Relaxed structures from a DFT study of CCHCHCHCC adsorbed on Ru(10-15)

They can include metastable forms and reference structures, such as a clean host or a free molecule. Learned potentials proposed many of the starting structures, and made any amorphous part.

A slab (C6H3Ru80), relaxed in rev-vdW-DF2 with the first 40 atoms held:
89
Lattice="12.5651 0 0 -1.1695 10.7792 0 0 0 25" pbc="T T F"
Ru 6.883 0.747 6
Ru 6.591 3.442 6
Ru 6.299 6.136 6
Ru 6.006 8.831 6
Ru 0.308 0.034 6.134
Ru 0.016 2.728 6.134
Ru -0.276 5.423 6.134
Ru -0.569 8.118 6.134
Ru 4.544 1.856 6.803
Ru 4.252 4.551 6.803
Ru 3.96 7.246 6.803
Ru 3.667 9.941 6.803
Ru 10.535 1.143 6.937
Ru 10.242 3.838 6.937
Ru 9.95 6.533 6.937
Ru 9.657 9.227 6.937
Ru 2.498 0.271 7.607
Ru 2.205 2.966 7.607
Ru 1.913 5.661 7.607
Ru 1.621 8.355 7.607
Ru 8.196 2.252 7.741
Ru 7.903 4.947 7.741
Ru 7.611 7.642 7.741
Ru 7.318 10.337 7.741
Ru 0.159 1.381 8.411
Ru -0.134 4.075 8.411
Ru -0.426 6.77 8.411
Ru -0.718 9.465 8.411
Ru 6.149 0.667 8.544
Ru 5.857 3.362 8.544
Ru 5.564 6.057 8.544
Ru 5.272 8.752 8.544
Ru 10.385 2.49 9.214
Ru 10.092 5.185 9.214
Ru 9.8 7.88 9.214
Ru 9.508 10.574 9.214
Ru 3.81 1.777 9.348
Ru 3.518 4.471 9.348
Ru 3.225 7.166 9.348
Ru 2.933 9.861 9.348
Ru 8.335 0.906 10.004
Ru 8.028 3.598 9.996
Ru 7.751 6.292 10.004
Ru 7.474 8.991 10.009
Ru 1.759 0.187 10.109
Ru 1.479 2.885 10.123
Ru 1.179 5.582 10.117
Ru 0.889 8.281 10.112
Ru 6.006 2.023 10.794
Ru 5.712 4.701 10.796
Ru 5.414 7.409 10.796
Ru 5.121 10.095 10.799
Ru 11.978 1.307 10.942
Ru 11.702 3.995 10.914
Ru 11.392 6.684 10.942
Ru 11.088 9.382 10.941
Ru 3.899 0.408 11.622
Ru 3.64 3.127 11.632
Ru 3.311 5.817 11.625
Ru 3.054 8.512 11.649
Ru 9.654 2.398 11.722
Ru 9.362 5.118 11.722
Ru 9.037 7.788 11.739
Ru 8.746 10.5 11.738
Ru 1.61 1.516 12.323
Ru 1.282 4.229 12.332
Ru 1.012 6.949 12.326
Ru 0.688 9.614 12.329
Ru 7.549 0.787 12.468
Ru 6.957 6.243 12.467
Ru 6.674 8.903 12.468
Ru 7.338 3.522 12.776
Ru 11.851 2.67 13.103
Ru 11.571 5.321 13.098
Ru 11.315 8.034 13.083
Ru 11.028 10.754 13.081
Ru 4.721 7.319 13.221
Ru 4.431 10.036 13.223
Ru 5.317 1.919 13.255
C 10.024 3.816 13.312
Ru 5.024 4.662 13.262
C 8.872 3.691 14.127
C 6.15 3.388 14.409
C 8.835 3.691 15.525
C 6.398 3.429 15.785
H 9.796 3.793 16.042
C 7.685 3.573 16.309
H 5.55 3.34 16.472
H 7.799 3.591 17.395

A slab (C6H3Ru80), relaxed in rev-vdW-DF2 with the first 40 atoms held:
89
Lattice="12.5651 0 0 -1.1695 10.7792 0 0 0 25" pbc="T T F"
Ru 6.883 0.747 6
Ru 6.591 3.442 6
Ru 6.299 6.136 6
Ru 6.006 8.831 6
Ru 0.308 0.034 6.134
Ru 0.016 2.728 6.134
Ru -0.276 5.423 6.134
Ru -0.569 8.118 6.134
Ru 4.544 1.856 6.803
Ru 4.252 4.551 6.803
Ru 3.96 7.246 6.803
Ru 3.667 9.941 6.803
Ru 10.535 1.143 6.937
Ru 10.242 3.838 6.937
Ru 9.95 6.533 6.937
Ru 9.657 9.227 6.937
Ru 2.498 0.271 7.607
Ru 2.205 2.966 7.607
Ru 1.913 5.661 7.607
Ru 1.621 8.355 7.607
Ru 8.196 2.252 7.741
Ru 7.903 4.947 7.741
Ru 7.611 7.642 7.741
Ru 7.318 10.337 7.741
Ru 0.159 1.381 8.411
Ru -0.134 4.075 8.411
Ru -0.426 6.77 8.411
Ru -0.718 9.465 8.411
Ru 6.149 0.667 8.544
Ru 5.857 3.362 8.544
Ru 5.564 6.057 8.544
Ru 5.272 8.752 8.544
Ru 10.385 2.49 9.214
Ru 10.092 5.185 9.214
Ru 9.8 7.88 9.214
Ru 9.508 10.574 9.214
Ru 3.81 1.777 9.348
Ru 3.518 4.471 9.348
Ru 3.225 7.166 9.348
Ru 2.933 9.861 9.348
Ru 8.334 0.915 10.009
Ru 8.058 3.605 10.008
Ru 7.766 6.309 10.027
Ru 7.436 8.99 9.975
Ru 1.765 0.188 10.126
Ru 1.478 2.896 10.111
Ru 1.188 5.571 10.116
Ru 0.887 8.279 10.127
Ru 5.996 2.029 10.796
Ru 5.712 4.703 10.796
Ru 5.423 7.407 10.799
Ru 5.127 10.093 10.802
Ru 11.976 1.287 10.935
Ru 11.675 3.976 10.947
Ru 11.112 9.375 10.94
Ru 11.396 6.705 10.972
Ru 3.918 0.424 11.649
Ru 3.641 3.124 11.638
Ru 3.353 5.809 11.641
Ru 3.035 8.51 11.643
Ru 9.629 2.405 11.735
Ru 9.336 5.107 11.736
Ru 9.074 7.76 11.743
Ru 8.756 10.569 11.696
Ru 1.619 1.59 12.311
Ru 1.27 4.22 12.328
Ru 1.04 6.853 12.321
Ru 0.79 9.649 12.382
Ru 7.517 0.854 12.474
Ru 7.268 3.518 12.473
Ru 6.948 6.177 12.482
Ru 6.648 8.908 12.595
Ru 11.905 2.602 13.105
Ru 11.623 5.288 13.097
Ru 5.31 1.945 13.234
Ru 5.025 4.635 13.231
Ru 4.732 7.333 13.233
C 8.538 9.208 13.177
Ru 4.419 10.03 13.236
Ru 10.922 10.764 13.206
Ru 11.302 7.874 13.284
C 9.661 9.278 14.048
C -0.261 9.634 14.073
C 9.915 8.272 15.027
C -0.193 8.666 15.111
H 9.092 7.605 15.306
H 0.779 8.331 15.488
C 11.2 8.005 15.57
H 11.309 7.186 16.286

A slab (C6H3Ru80), relaxed in rev-vdW-DF2 with the first 40 atoms held:
89
Lattice="12.5651 0 0 -1.1695 10.7792 0 0 0 25" pbc="T T F"
Ru 6.883 0.747 6
Ru 6.591 3.442 6
Ru 6.299 6.136 6
Ru 6.006 8.831 6
Ru 0.308 0.034 6.134
Ru 0.016 2.728 6.134
Ru -0.276 5.423 6.134
Ru -0.569 8.118 6.134
Ru 4.544 1.856 6.803
Ru 4.252 4.551 6.803
Ru 3.96 7.246 6.803
Ru 3.667 9.941 6.803
Ru 10.535 1.143 6.937
Ru 10.242 3.838 6.937
Ru 9.95 6.533 6.937
Ru 9.657 9.227 6.937
Ru 2.498 0.271 7.607
Ru 2.205 2.966 7.607
Ru 1.913 5.661 7.607
Ru 1.621 8.355 7.607
Ru 8.196 2.252 7.741
Ru 7.903 4.947 7.741
Ru 7.611 7.642 7.741
Ru 7.318 10.337 7.741
Ru 0.159 1.381 8.411
Ru -0.134 4.075 8.411
Ru -0.426 6.77 8.411
Ru -0.718 9.465 8.411
Ru 6.149 0.667 8.544
Ru 5.857 3.362 8.544
Ru 5.564 6.057 8.544
Ru 5.272 8.752 8.544
Ru 10.385 2.49 9.214
Ru 10.092 5.185 9.214
Ru 9.8 7.88 9.214
Ru 9.508 10.574 9.214
Ru 3.81 1.777 9.348
Ru 3.518 4.471 9.348
Ru 3.225 7.166 9.348
Ru 2.933 9.861 9.348
Ru 8.336 0.907 10.015
Ru 8.037 3.595 9.996
Ru 7.763 6.292 10.008
Ru 7.459 8.977 9.998
Ru 1.767 0.188 10.121
Ru 1.484 2.886 10.124
Ru 1.182 5.584 10.117
Ru 0.893 8.279 10.102
Ru 6.005 2.011 10.804
Ru 5.696 4.719 10.793
Ru 5.417 7.4 10.8
Ru 5.119 10.089 10.802
Ru 11.992 1.318 10.936
Ru 11.697 3.994 10.936
Ru 11.4 6.687 10.946
Ru 11.099 9.397 10.951
Ru 3.919 0.426 11.639
Ru 3.635 3.123 11.643
Ru 3.341 5.8 11.646
Ru 3.053 8.527 11.638
Ru 9.352 5.111 11.745
Ru 9.035 7.796 11.746
Ru 8.777 10.464 11.704
Ru 9.638 2.372 11.815
Ru 1.59 1.535 12.338
Ru 1.316 4.235 12.337
Ru 1.067 6.98 12.315
Ru 0.734 9.593 12.323
Ru 6.948 6.228 12.472
Ru 6.647 8.864 12.476
Ru 7.534 0.768 12.586
Ru 7.208 3.508 12.55
Ru 11.691 5.376 13.108
Ru 11.34 8.059 13.083
Ru 10.97 10.765 13.101
Ru 5.23 1.925 13.241
Ru 11.852 2.641 13.152
Ru 4.984 4.646 13.243
Ru 4.708 7.32 13.226
Ru 4.393 9.987 13.242
C 10.283 0.972 13.348
C 9.089 3.477 13.562
C 10.316 4.114 13.574
C 9.166 0.642 14.23
C 8.13 2.95 14.485
C 8.106 1.5 14.661
H 8.052 10.451 14.74
H 7.807 3.567 15.332
H 7.463 1.113 15.458

A slab (C6H3Ru80), relaxed in rev-vdW-DF2 with the first 40 atoms held:
89
Lattice="12.5651 0 0 -1.1695 10.7792 0 0 0 25" pbc="T T F"
Ru 6.883 0.747 6
Ru 6.591 3.442 6
Ru 6.299 6.136 6
Ru 6.006 8.831 6
Ru 0.308 0.034 6.134
Ru 0.016 2.728 6.134
Ru -0.276 5.423 6.134
Ru -0.569 8.118 6.134
Ru 4.544 1.856 6.803
Ru 4.252 4.551 6.803
Ru 3.96 7.246 6.803
Ru 3.667 9.941 6.803
Ru 10.535 1.143 6.937
Ru 10.242 3.838 6.937
Ru 9.95 6.533 6.937
Ru 9.657 9.227 6.937
Ru 2.498 0.271 7.607
Ru 2.205 2.966 7.607
Ru 1.913 5.661 7.607
Ru 1.621 8.355 7.607
Ru 8.196 2.252 7.741
Ru 7.903 4.947 7.741
Ru 7.611 7.642 7.741
Ru 7.318 10.337 7.741
Ru 0.159 1.381 8.411
Ru -0.134 4.075 8.411
Ru -0.426 6.77 8.411
Ru -0.718 9.465 8.411
Ru 6.149 0.667 8.544
Ru 5.857 3.362 8.544
Ru 5.564 6.057 8.544
Ru 5.272 8.752 8.544
Ru 10.385 2.49 9.214
Ru 10.092 5.185 9.214
Ru 9.8 7.88 9.214
Ru 9.508 10.574 9.214
Ru 3.81 1.777 9.348
Ru 3.518 4.471 9.348
Ru 3.225 7.166 9.348
Ru 2.933 9.861 9.348
Ru 8.325 0.902 9.993
Ru 8.043 3.602 10.014
Ru 7.759 6.296 10.004
Ru 7.457 8.982 10.01
Ru 1.762 0.186 10.12
Ru 1.48 2.888 10.125
Ru 1.179 5.583 10.122
Ru 0.895 8.281 10.11
Ru 6.01 2.002 10.807
Ru 5.703 4.716 10.798
Ru 5.408 7.392 10.8
Ru 5.135 10.11 10.807
Ru 11.707 3.973 10.918
Ru 11.394 6.695 10.947
Ru 11.98 1.314 10.957
Ru 11.095 9.384 10.959
Ru 3.917 0.425 11.642
Ru 3.634 3.118 11.645
Ru 3.332 5.806 11.647
Ru 3.056 8.507 11.641
Ru 9.041 7.796 11.739
Ru 8.778 10.429 11.709
Ru 9.65 2.467 11.772
Ru 9.334 5.106 11.77
Ru 1.598 1.538 12.331
Ru 1.292 4.224 12.341
Ru 1.039 6.966 12.317
Ru 0.736 9.585 12.335
Ru 7.208 3.531 12.491
Ru 6.957 6.215 12.475
Ru 6.649 8.859 12.48
Ru 7.547 0.809 12.614
Ru 11.567 5.354 13.098
Ru 11.337 8.019 13.095
Ru 11.018 10.765 13.126
C 9.484 0.951 13.197
Ru 5.3 1.929 13.235
Ru 11.865 2.651 13.199
Ru 5.003 4.635 13.232
Ru 4.717 7.319 13.235
Ru 4.434 10.021 13.235
C 10.053 3.976 13.383
C 10.634 1.02 14.036
C 9.47 3.834 14.716
H 8.685 4.534 15.027
C 10.956 1.927 15.11
C 9.961 2.902 15.575
H 11.706 1.596 15.835
H 9.622 2.861 16.615

A slab (C6H3Ru80), relaxed in rev-vdW-DF2 with the first 40 atoms held:
89
Lattice="12.5651 0 0 -1.1695 10.7792 0 0 0 25" pbc="T T F"
Ru 6.883 0.747 6
Ru 6.591 3.442 6
Ru 6.299 6.136 6
Ru 6.006 8.831 6
Ru 0.308 0.034 6.134
Ru 0.016 2.728 6.134
Ru -0.276 5.423 6.134
Ru -0.569 8.118 6.134
Ru 4.544 1.856 6.803
Ru 4.252 4.551 6.803
Ru 3.96 7.246 6.803
Ru 3.667 9.941 6.803
Ru 10.535 1.143 6.937
Ru 10.242 3.838 6.937
Ru 9.95 6.533 6.937
Ru 9.657 9.227 6.937
Ru 2.498 0.271 7.607
Ru 2.205 2.966 7.607
Ru 1.913 5.661 7.607
Ru 1.621 8.355 7.607
Ru 8.196 2.252 7.741
Ru 7.903 4.947 7.741
Ru 7.611 7.642 7.741
Ru 7.318 10.337 7.741
Ru 0.159 1.381 8.411
Ru -0.134 4.075 8.411
Ru -0.426 6.77 8.411
Ru -0.718 9.465 8.411
Ru 6.149 0.667 8.544
Ru 5.857 3.362 8.544
Ru 5.564 6.057 8.544
Ru 5.272 8.752 8.544
Ru 10.385 2.49 9.214
Ru 10.092 5.185 9.214
Ru 9.8 7.88 9.214
Ru 9.508 10.574 9.214
Ru 3.81 1.777 9.348
Ru 3.518 4.471 9.348
Ru 3.225 7.166 9.348
Ru 2.933 9.861 9.348
Ru 8.332 0.904 10.015
Ru 8.064 3.595 9.997
Ru 7.756 6.297 10.006
Ru 7.461 8.995 9.978
Ru 1.746 0.173 10.134
Ru 1.473 2.893 10.111
Ru 1.189 5.577 10.123
Ru 0.882 8.287 10.145
Ru 5.994 2.029 10.809
Ru 5.719 4.703 10.793
Ru 5.419 7.412 10.797
Ru 5.114 10.089 10.81
Ru 11.972 1.319 10.917
Ru 11.672 3.997 10.922
Ru 11.398 6.682 10.897
Ru 11.096 9.364 10.929
Ru 3.931 0.421 11.604
Ru 3.613 3.129 11.646
Ru 3.343 5.818 11.647
Ru 9.333 5.107 11.746
Ru 9.02 7.791 11.745
Ru 3.025 8.5 11.65
Ru 8.727 10.489 11.74
Ru 9.62 2.396 11.753
Ru 1.273 4.248 12.324
Ru 1.015 6.888 12.33
Ru 1.519 1.584 12.396
Ru 7.546 0.821 12.487
Ru 7.327 3.555 12.458
Ru 6.958 6.21 12.475
Ru 6.747 8.873 12.461
Ru 0.695 9.627 12.561
Ru 11.818 2.724 13.09
Ru 11.598 5.359 13.073
Ru 11.16 7.898 13.132
Ru 11.947 0.031 13.161
Ru 5.04 4.594 13.218
Ru 4.737 7.369 13.227
Ru 5.297 1.983 13.266
Ru 4.421 9.98 13.268
C 4.072 0.428 13.7
C 2.668 0.313 13.852
C -0.566 9.37 14.113
C 1.83 1.219 14.581
C 0.543 0.812 15.121
H 2.295 2.093 15.052
C -1.045 10.233 15.139
H 0.045 1.514 15.798
H 10.769 9.899 15.861

A slab (C6H3Ru80), relaxed in rev-vdW-DF2 with the first 40 atoms held:
89
Lattice="12.5651 0 0 -1.1695 10.7792 0 0 0 25" pbc="T T F"
Ru 6.883 0.747 6
Ru 6.591 3.442 6
Ru 6.299 6.136 6
Ru 6.006 8.831 6
Ru 0.308 0.034 6.134
Ru 0.016 2.728 6.134
Ru -0.276 5.423 6.134
Ru -0.569 8.118 6.134
Ru 4.544 1.856 6.803
Ru 4.252 4.551 6.803
Ru 3.96 7.246 6.803
Ru 3.667 9.941 6.803
Ru 10.535 1.143 6.937
Ru 10.242 3.838 6.937
Ru 9.95 6.533 6.937
Ru 9.657 9.227 6.937
Ru 2.498 0.271 7.607
Ru 2.205 2.966 7.607
Ru 1.913 5.661 7.607
Ru 1.621 8.355 7.607
Ru 8.196 2.252 7.741
Ru 7.903 4.947 7.741
Ru 7.611 7.642 7.741
Ru 7.318 10.337 7.741
Ru 0.159 1.381 8.411
Ru -0.134 4.075 8.411
Ru -0.426 6.77 8.411
Ru -0.718 9.465 8.411
Ru 6.149 0.667 8.544
Ru 5.857 3.362 8.544
Ru 5.564 6.057 8.544
Ru 5.272 8.752 8.544
Ru 10.385 2.49 9.214
Ru 10.092 5.185 9.214
Ru 9.8 7.88 9.214
Ru 9.508 10.574 9.214
Ru 3.81 1.777 9.348
Ru 3.518 4.471 9.348
Ru 3.225 7.166 9.348
Ru 2.933 9.861 9.348
Ru 8.325 0.913 10.002
Ru 8.033 3.586 10.006
Ru 7.75 6.302 10.007
Ru 7.453 8.982 10.006
Ru 1.77 0.188 10.12
Ru 1.474 2.887 10.12
Ru 1.177 5.583 10.116
Ru 0.89 8.271 10.122
Ru 6.011 2.01 10.809
Ru 5.714 4.714 10.798
Ru 5.401 7.402 10.801
Ru 5.128 10.103 10.804
Ru 11.979 1.294 10.945
Ru 11.708 3.997 10.946
Ru 11.382 6.678 10.977
Ru 11.092 9.392 10.956
Ru 3.935 0.425 11.641
Ru 3.641 3.115 11.637
Ru 3.34 5.823 11.639
Ru 3.051 8.512 11.64
Ru 9.343 5.166 11.701
Ru 9.036 7.806 11.733
Ru 8.765 10.439 11.708
Ru 9.662 2.443 11.803
Ru 1.597 1.532 12.333
Ru 1.323 4.253 12.333
Ru 0.993 6.924 12.347
Ru 0.735 9.594 12.331
Ru 6.943 6.245 12.475
Ru 6.651 8.867 12.48
Ru 7.551 0.795 12.619
Ru 7.22 3.545 12.6
Ru 11.579 5.308 13.149
Ru 11.33 8.067 13.106
Ru 10.985 10.737 13.143
C 9.476 0.927 13.239
Ru 5.311 1.939 13.239
Ru 12.038 2.626 13.168
C 9.117 3.848 13.217
Ru 5.004 4.639 13.231
Ru 4.71 7.329 13.237
Ru 4.431 10.025 13.239
C 10.623 1.117 14.03
C 9.861 4.275 14.379
H 9.459 5.143 14.922
C 11.082 2.062 15.025
C 10.807 3.469 15.102
H 11.762 1.684 15.795
H 11.294 3.972 15.943
